Relaxed structures from a DFT study of a free-standing (101) film of 5 cation layers cut from tetragonal (P42/nmc) ZrO2; indexed on a 3.6 × 3.6 × 5.2 Å cell, with 1 H2O taken up on each face per 45 Å² cell

They can include metastable forms, forms that only their symmetry keeps from distorting, and reference structures, such as a clean host or a free molecule. Many lattices were held, and may come from another functional. Learned potentials proposed many of the starting structures, and made any amorphous part.

A film (4 H, 42 O and 20 Zr atoms), relaxed in r2SCAN+rVV10:
66
Lattice="7.1895 0 0 3.5947 6.3247 0 0 0 31.2" pbc="T T F"
H 4.976 0.932 7.017
O 5.657 1.261 7.607
H 7.077 0.337 7.89
O 4.119 6.295 8.544
O 3.485 0.201 8.966
O 8.952 3.71 9.028
O 5.413 3.711 9.127
Zr 5.268 1.51 9.566
Zr 7.193 4.612 9.655
Zr 1.805 1.342 9.808
Zr 3.577 4.554 9.762
O 7.143 2.112 10.287
O 3.565 2.386 10.301
O 9.178 5.931 10.484
O 5.264 5.82 10.676
O 7.269 4.422 11.681
O 3.532 4.409 11.829
O 1.812 1.678 12.004
O 5.339 1.646 12.11
Zr 7.162 2.517 12.614
Zr 8.994 5.713 12.587
Zr 3.583 2.531 12.668
Zr 5.367 5.686 12.697
O 7.192 0.26 13.22
O 3.568 0.194 13.258
O 5.429 3.805 13.512
O 8.937 3.81 13.531
O 3.594 2.368 14.715
O 7.168 2.353 14.711
O 5.367 5.934 15.025
O 8.985 5.964 14.996
Zr 3.584 0.474 15.587
Zr 7.174 0.489 15.616
Zr 8.975 3.636 15.58
Zr 5.376 3.651 15.609
O 3.57 4.486 16.2
O 7.188 4.517 16.172
O 1.794 1.772 16.486
O 5.368 1.757 16.482
O 3.533 0.32 17.685
O 7.215 0.315 17.666
O 5.395 3.931 17.94
O 8.959 3.865 17.977
Zr 5.381 1.595 18.529
Zr 7.19 4.765 18.5
Zr 1.801 1.608 18.583
Zr 3.563 4.736 18.611
O 3.624 2.48 19.086
O 7.152 2.447 19.194
O 9.025 6.041 19.368
O 5.289 6.028 19.516
O 7.295 4.63 20.522
O 3.379 4.519 20.713
O 5.398 1.741 20.897
O 1.821 2.014 20.911
Zr 7.159 2.783 21.39
Zr 8.978 5.897 21.434
Zr 5.364 5.839 21.543
Zr 3.696 2.617 21.633
O 3.549 0.415 22.071
O 7.201 0.417 22.169
O 5.478 3.925 22.232
O 8.44 4.155 22.654
H 9.076 3.789 23.308
O 3.306 2.864 23.592
H 3.988 3.191 24.183

A film (4 H, 42 O and 20 Zr atoms), relaxed in r2SCAN+rVV10:
66
Lattice="7.1895 0 0 3.5947 6.3247 0 0 0 31.3" pbc="T T F"
H 5.592 2.105 7.011
O 5.74 1.404 7.647
H 7.14 0.394 7.903
O 0.522 0.006 8.598
O 3.511 0.222 9.044
O 5.431 3.738 9.143
O 8.96 3.703 9.089
Zr 5.287 1.508 9.599
Zr 7.204 4.627 9.705
Zr 3.599 4.571 9.816
Zr 1.822 1.378 9.863
O 3.603 2.418 10.341
O 7.152 2.13 10.367
O 9.205 5.942 10.526
O 5.262 5.835 10.719
O 7.282 4.448 11.729
O 3.542 4.423 11.884
O 1.841 1.694 12.04
O 5.351 1.644 12.166
Zr 9.014 5.728 12.638
Zr 3.606 2.543 12.714
Zr 7.178 2.529 12.656
Zr 5.388 5.696 12.741
O 3.581 0.204 13.315
O 7.218 0.281 13.259
O 5.452 3.813 13.551
O 8.942 3.816 13.576
O 3.618 2.382 14.758
O 7.177 2.363 14.764
O 9.01 5.974 15.031
O 5.381 5.933 15.073
Zr 3.603 0.481 15.631
Zr 8.992 3.641 15.624
Zr 7.196 0.499 15.663
Zr 5.396 3.659 15.655
O 7.211 4.532 16.213
O 3.583 4.488 16.257
O 1.821 1.777 16.524
O 5.378 1.757 16.527
O 3.547 0.326 17.736
O 7.243 0.324 17.711
O 5.417 3.934 17.974
O 8.967 3.86 18.027
Zr 7.202 4.77 18.549
Zr 1.817 1.611 18.632
Zr 5.389 1.598 18.571
Zr 3.577 4.735 18.649
O 3.644 2.495 19.119
O 7.155 2.444 19.249
O 9.05 6.043 19.405
O 5.312 6.017 19.558
O 7.33 4.629 20.571
O 3.388 4.523 20.762
O 5.393 1.724 20.948
O 1.846 2.01 20.924
Zr 7.174 2.762 21.425
Zr 8.994 5.895 21.472
Zr 5.387 5.838 21.582
Zr 3.709 2.632 21.696
O 3.566 0.401 22.145
O 7.226 0.437 22.202
O 5.487 3.919 22.246
O 8.479 4.133 22.691
H 9.044 3.749 23.392
O 3.259 2.735 23.648
H 3.42 2.04 24.289
